Relaxed structures from a DFT study of Zr(NEtMe)4 adsorbed on bare C54-TiSi2(001)

They can include metastable forms and reference structures, such as a clean host or a free molecule. Learned potentials proposed many of the starting structures, and made any amorphous part.

A slab (64 Si and 32 Ti atoms), relaxed in rev-vdW-DF2 with the first 48 atoms held:
96
Lattice="12.6175 0 0 -1.7729 12.5619 0 0 0 30.168" pbc="T T F"
Si 4.99 0.255 5.028
Ti 2.255 0.785 5.028
Si 12.138 1.314 5.028
Si 9.5 1.826 5.028
Ti 6.765 2.355 5.028
Si 4.03 2.885 5.028
Si 1.392 3.396 5.028
Ti 11.275 3.926 5.028
Si 8.541 4.455 5.028
Si 5.902 4.967 5.028
Ti 3.168 5.496 5.028
Si 0.432 6.026 5.028
Si 10.412 6.536 5.028
Ti 7.678 7.066 5.028
Si 4.942 7.595 5.028
Si 2.305 8.107 5.028
Ti -0.43 8.636 5.028
Si 9.453 9.166 5.028
Si 6.814 9.677 5.028
Ti 4.08 10.207 5.028
Si 1.344 10.736 5.028
Si -1.293 11.247 5.028
Ti 8.59 11.777 5.028
Si 5.855 12.306 5.028
Ti 0 0 7.167
Si 9.883 0.53 7.167
Si 7.244 1.041 7.167
Ti 4.51 1.571 7.167
Si 1.775 2.1 7.167
Si 11.755 2.611 7.167
Ti 9.02 3.141 7.167
Si 6.285 3.67 7.167
Si 3.647 4.181 7.167
Ti 0.912 4.71 7.167
Si 10.795 5.24 7.167
Si 8.157 5.751 7.167
Ti 5.422 6.281 7.167
Si 2.688 6.811 7.167
Si 0.049 7.322 7.167
Ti 9.932 7.852 7.167
Si 7.197 8.381 7.167
Si 4.559 8.892 7.167
Ti 1.825 9.421 7.167
Si -0.91 9.951 7.167
Si 9.069 10.462 7.167
Ti 6.334 10.992 7.167
Si 3.6 11.521 7.167
Si 0.961 12.032 7.167
Si 0.926 1.028 9.296
Si 8.112 2.118 9.306
Si 9.925 4.197 9.288
Si 4.585 5.172 9.294
Si 1.723 5.753 9.307
Si 8.958 6.84 9.333
Si 6.381 7.327 9.338
Si 0.917 8.407 9.308
Si 10.863 8.885 9.295
Ti 8.133 9.431 9.322
Si 5.414 9.97 9.318
Si 2.742 10.452 9.348
Ti 0.017 10.988 9.313
Si 9.934 11.498 9.291
Si 7.275 12.014 9.315
Ti 4.542 12.547 9.303
Si 3.597 0.558 9.359
Ti 10.829 1.565 9.36
Si 5.451 2.537 9.354
Ti 2.716 3.174 9.388
Si -0.001 3.697 9.356
Ti 7.205 4.741 9.386
Ti 11.707 6.283 9.353
Ti 3.653 7.797 9.442
Si 3.138 5.445 11.236
Si 11.364 0.071 11.422
Ti 8.726 0.83 11.412
Ti 0.308 2.259 11.416
Si 10.351 3.112 11.414
Si 7.801 3.299 11.42
Ti 9.463 5.522 11.399
Si 5.74 6.206 11.415
Ti 1.227 7.094 11.438
Si 11.11 7.665 11.409
Si 0.584 9.633 11.434
Ti 10.467 10.192 11.417
Si 5.1 11.262 11.445
Si -0.461 12.367 11.406
Si 6.114 1.22 11.516
Si 2.99 1.776 11.48
Ti 4.999 3.702 11.536
Si -0.283 4.869 11.498
Si 8.57 8.044 11.47
Ti 5.973 8.767 11.471
Si 3.131 9.274 11.474
Si 7.743 10.808 11.452
Ti 2.329 11.845 11.495
Si 4.542 1.489 13.194

A slab (64 Si and 32 Ti atoms), relaxed in vdW-DF2 with the first 48 atoms held:
96
Lattice="12.8861 0 0 -1.8106 12.8293 0 0 0 30.81" pbc="T T F"
Si 5.096 0.261 5.135
Ti 2.303 0.802 5.135
Si 12.396 1.342 5.135
Si 9.702 1.865 5.135
Ti 6.909 2.405 5.135
Si 4.116 2.946 5.135
Si 1.421 3.468 5.135
Ti 11.515 4.009 5.135
Si 8.722 4.55 5.135
Si 6.028 5.072 5.135
Ti 3.235 5.613 5.135
Si 0.442 6.154 5.135
Si 10.634 6.676 5.135
Ti 7.841 7.217 5.135
Si 5.048 7.757 5.135
Si 2.354 8.28 5.135
Ti -0.44 8.82 5.135
Si 9.654 9.361 5.135
Si 6.959 9.883 5.135
Ti 4.166 10.424 5.135
Si 1.373 10.964 5.135
Si -1.321 11.486 5.135
Ti 8.773 12.027 5.135
Si 5.979 12.568 5.135
Ti 0 0 7.319
Si 10.093 0.541 7.319
Si 7.399 1.063 7.319
Ti 4.606 1.604 7.319
Si 1.813 2.144 7.319
Si 12.005 2.666 7.319
Ti 9.212 3.207 7.319
Si 6.419 3.749 7.319
Si 3.725 4.27 7.319
Ti 0.931 4.811 7.319
Si 11.025 5.352 7.319
Si 8.331 5.873 7.319
Ti 5.538 6.415 7.319
Si 2.745 6.956 7.319
Si 0.05 7.478 7.319
Ti 10.144 8.019 7.319
Si 7.35 8.559 7.319
Si 4.656 9.081 7.319
Ti 1.864 9.622 7.319
Si -0.929 10.163 7.319
Si 9.262 10.685 7.319
Ti 6.469 11.226 7.319
Si 3.677 11.766 7.319
Si 0.982 12.288 7.319
Si 0.945 1.043 9.469
Si 8.281 2.217 9.492
Si 5.571 2.588 9.541
Si 10.149 4.263 9.461
Si 4.687 5.299 9.483
Si 1.765 5.868 9.484
Si 9.123 6.982 9.523
Si 6.5 7.444 9.534
Si 0.94 8.586 9.49
Si 11.096 9.059 9.468
Si 5.546 10.186 9.49
Si 2.787 10.651 9.549
Ti 0.017 11.216 9.525
Si 10.143 11.769 9.471
Si 7.417 12.289 9.484
Ti 4.644 12.816 9.522
Si 3.679 0.602 9.566
Ti 11.061 1.597 9.556
Ti 2.785 3.239 9.569
Si 0.026 3.784 9.559
Ti 7.353 4.848 9.558
Ti 11.962 6.406 9.578
Ti 3.724 7.973 9.623
Ti 8.31 9.638 9.567
Si 3.201 5.583 11.454
Ti 8.891 0.897 11.572
Ti 0.303 2.281 11.609
Si 10.557 3.192 11.641
Ti 9.741 5.628 11.567
Ti 1.227 7.215 11.611
Ti 6.147 8.936 11.633
Ti 10.677 10.416 11.558
Si -0.478 12.681 11.606
Si 11.623 0.035 11.684
Si 3.028 1.851 11.737
Si 7.992 3.427 11.656
Ti 5.082 3.81 11.708
Si 5.713 6.375 11.689
Si 11.277 7.895 11.657
Si 8.784 8.08 11.736
Si 3.169 9.47 11.726
Si 0.628 9.764 11.675
Si 7.839 11.197 11.674
Si 5.167 11.379 11.659
Ti 2.394 12.101 11.683
Si 6.243 1.3 11.754
Si -0.272 4.87 11.768
Si 4.632 1.54 13.429

A slab (64 Si and 32 Ti atoms), relaxed in optB88-vdW with the first 48 atoms held:
96
Lattice="12.6778 0 0 -1.7814 12.6219 0 0 0 30.312" pbc="T T F"
Si 5.014 0.257 5.052
Ti 2.265 0.789 5.052
Si 12.195 1.321 5.052
Si 9.545 1.835 5.052
Ti 6.797 2.366 5.052
Si 4.05 2.899 5.052
Si 1.398 3.412 5.052
Ti 11.329 3.945 5.052
Si 8.581 4.476 5.052
Si 5.93 4.99 5.052
Ti 3.183 5.522 5.052
Si 0.434 6.054 5.052
Si 10.462 6.568 5.052
Ti 7.714 7.1 5.052
Si 4.966 7.632 5.052
Si 2.316 8.146 5.052
Ti -0.433 8.677 5.052
Si 9.498 9.21 5.052
Si 6.847 9.723 5.052
Ti 4.099 10.256 5.052
Si 1.351 10.787 5.052
Si -1.299 11.3 5.052
Ti 8.631 11.833 5.052
Si 5.883 12.365 5.052
Ti 0 0 7.201
Si 9.93 0.532 7.201
Si 7.279 1.046 7.201
Ti 4.532 1.578 7.201
Si 1.783 2.11 7.201
Si 11.811 2.623 7.201
Ti 9.063 3.156 7.201
Si 6.315 3.688 7.201
Si 3.665 4.201 7.201
Ti 0.916 4.733 7.201
Si 10.847 5.265 7.201
Si 8.196 5.779 7.201
Ti 5.448 6.311 7.201
Si 2.701 6.843 7.201
Si 0.049 7.357 7.201
Ti 9.98 7.889 7.201
Si 7.231 8.421 7.201
Si 4.581 8.934 7.201
Ti 1.834 9.466 7.201
Si -0.914 9.999 7.201
Si 9.113 10.512 7.201
Ti 6.364 11.045 7.201
Si 3.617 11.576 7.201
Si 0.966 12.089 7.201
Si 0.93 1.032 9.331
Si 8.149 2.144 9.346
Si 9.974 4.211 9.322
Si 4.608 5.2 9.335
Si 1.731 5.777 9.345
Si 0.925 8.446 9.347
Si 10.913 8.925 9.329
Si 9.983 11.561 9.327
Si 7.301 12.083 9.346
Ti 4.561 12.61 9.347
Si 3.615 0.57 9.405
Ti 10.882 1.572 9.403
Si 5.477 2.548 9.395
Ti 2.73 3.188 9.427
Si 0.009 3.715 9.398
Ti 7.237 4.767 9.426
Ti 11.765 6.309 9.407
Si 8.995 6.868 9.37
Si 6.405 7.352 9.382
Ti 8.171 9.479 9.382
Si 5.442 10.024 9.354
Si 2.751 10.499 9.391
Ti 0.016 11.038 9.359
Ti 3.669 7.84 9.481
Si 3.153 5.476 11.28
Ti 8.763 0.85 11.44
Ti 9.532 5.542 11.428
Ti 10.512 10.245 11.438
Si -0.464 12.44 11.443
Si 11.419 0.06 11.474
Si 2.996 1.795 11.537
Ti 0.305 2.26 11.451
Si 10.397 3.133 11.458
Si 7.841 3.328 11.47
Si 5.729 6.249 11.475
Ti 1.229 7.118 11.469
Si 11.145 7.728 11.457
Si 8.614 8.028 11.514
Ti 6.006 8.809 11.499
Si 3.136 9.32 11.523
Si 0.592 9.656 11.484
Si 7.753 10.917 11.488
Si 5.112 11.296 11.491
Ti 2.341 11.902 11.532
Si 6.147 1.225 11.573
Ti 5.019 3.727 11.568
Si -0.265 4.857 11.551
Si 4.563 1.502 13.237
